Relaxed crystal structures

Li2NbOF5 (Cm), relaxed in r2SCAN:
{"group": "Cm", "cell": {"a": 4.947, "b": 8.552, "c": 4.555, "beta": 90.78}, "sites": [["Li", "4b", 0, 0.1594, 0], ["Nb", "2a", 0.4804, 0, 0.4868], ["O", "2a", 0.1943, 0, 0.2603], ["F", "2a", 0.8271, 0, 0.7644], ["F", "4b", 0.1726, 0.3386, 0.2659], ["F", "4b", 0.3542, 0.1611, 0.7618]]}

LiNbOF4 (C2), relaxed in r2SCAN:
{"group": "I2", "cell": {"a": 6.796, "b": 3.955, "c": 7, "beta": 90.18}, "sites": [["Li", "2b", 0, 0.24, 0.5], ["Nb", "2a", 0, 0.0709, 0], ["O", "2a", 0, 0.5178, 0], ["F", "4c", 0.0525, 1.0165, 0.2708], ["F", "4c", 0.2772, 1.0026, 0.9496]]}

LiTaOF4 (C2), relaxed in r2SCAN:
{"group": "I2", "cell": {"a": 6.89, "b": 3.866, "c": 7.015, "beta": 90.18}, "sites": [["Li", "2b", 0, 0.24, 0.5], ["Ta", "2a", 0, 0.0329, 0], ["O", "2a", 0, 0.5108, 0], ["F", "4c", 0.0505, 0.0102, 0.2714], ["F", "4c", 0.2755, 0.9976, 0.9511]]}

LiTaOF4 (Imm2), relaxed in PBE0:
{"group": "Imm2", "cell": {"a": 7.112, "b": 7.174, "c": 3.867}, "sites": [["Li", "2a", 0, 0, 0], ["Ta", "2b", 0, 0.5, 0.2145], ["O", "2b", 0, 0.5, 0.7388], ["F", "4c", 0.2293, 0, 0.7548], ["F", "4d", 0, 0.2306, 0.2346]]}

LiTaOF4 (Cc), relaxed in r2SCAN:
{"group": "Cc", "cell": {"a": 8.476, "b": 6.529, "c": 7.54, "beta": 117.26}, "sites": [["Li", "4a", 0, 0.0206, 0.25], ["Ta", "4a", -0.0001, 0.5024, 0.0079], ["O", "4a", -0.0002, 0.5624, 0.2515], ["F", "4a", -0.0213, 0.2118, 0.0426], ["F", "4a", 1.0213, 0.211, 0.4569], ["F", "4a", 0.2452, -0.0303, 0.3628], ["F", "4a", 0.7546, -0.0289, 0.1352]]}

LiTaOF4 (P1), relaxed in r2SCAN:
{"group": "P1", "cell": {"a": 5.24, "b": 5.474, "c": 7.24, "alpha": 108.75, "beta": 97.38, "gamma": 104.64}, "sites": [["Li", "1a", 0, 0, 0], ["Li", "1a", 0.0223, 0.6164, 0.5696], ["Ta", "1a", 0.5154, 0.8227, 0.2936], ["Ta", "1a", 0.5106, 0.316, 0.7937], ["O", "1a", 0.4612, 0.5029, 0.0452], ["O", "1a", 0.5675, 0.1246, 0.5279], ["F", "1a", 0.1859, 0.6252, 0.3408], ["F", "1a", 0.2115, 0.9953, 0.7548], ["F", "1a", 0.2592, 0.4463, 0.663], ["F", "1a", 0.3148, 0.9601, 0.1304], ["F", "1a", 0.7121, 0.6608, 0.4375], ["F", "1a", 0.7642, 0.1699, 0.9046], ["F", "1a", 0.8138, 0.6239, 0.8147], ["F", "1a", 0.8414, 0.9969, 0.2286]]}

LiTaOF4 (P4/n), relaxed in r2SCAN:
{"group": "P4/n", "origin": 2, "cell": {"a": 6.91, "c": 3.887}, "sites": [["Li", "2b", 0.25, 0.75, 0.5], ["Ta", "2c", 0.25, 0.25, 0.213], ["O", "2c", 0.25, 0.25, 0.7433], ["F", "8g", 0.3034, 0.5238, 0.2553]]}

LiTaOF4 (Pnma), relaxed in r2SCAN:
{"group": "Pnma", "cell": {"a": 12.138, "b": 5.624, "c": 7.097}, "sites": [["Li", "4c", 0.1552, 0.25, 0.4649], ["Ta", "4c", 0.4447, 0.25, 0.6537], ["O", "4a", 0, 0, 0], ["F", "4c", 0.0742, 0.25, 0.689], ["F", "4c", 0.3042, 0.25, 0.5269], ["F", "8d", 0.1177, 0.5155, 0.328]]}

LiTaOF4 (I-4), relaxed in r2SCAN:
{"group": "I-4", "cell": {"a": 6.965, "c": 3.845}, "sites": [["Li", "2c", 0, 0.5, 0.25], ["Ta", "2a", 0, 0, 0], ["O", "2b", 0, 0, 0.5], ["F", "8g", 0.0499, 0.2734, 0.0064]]}
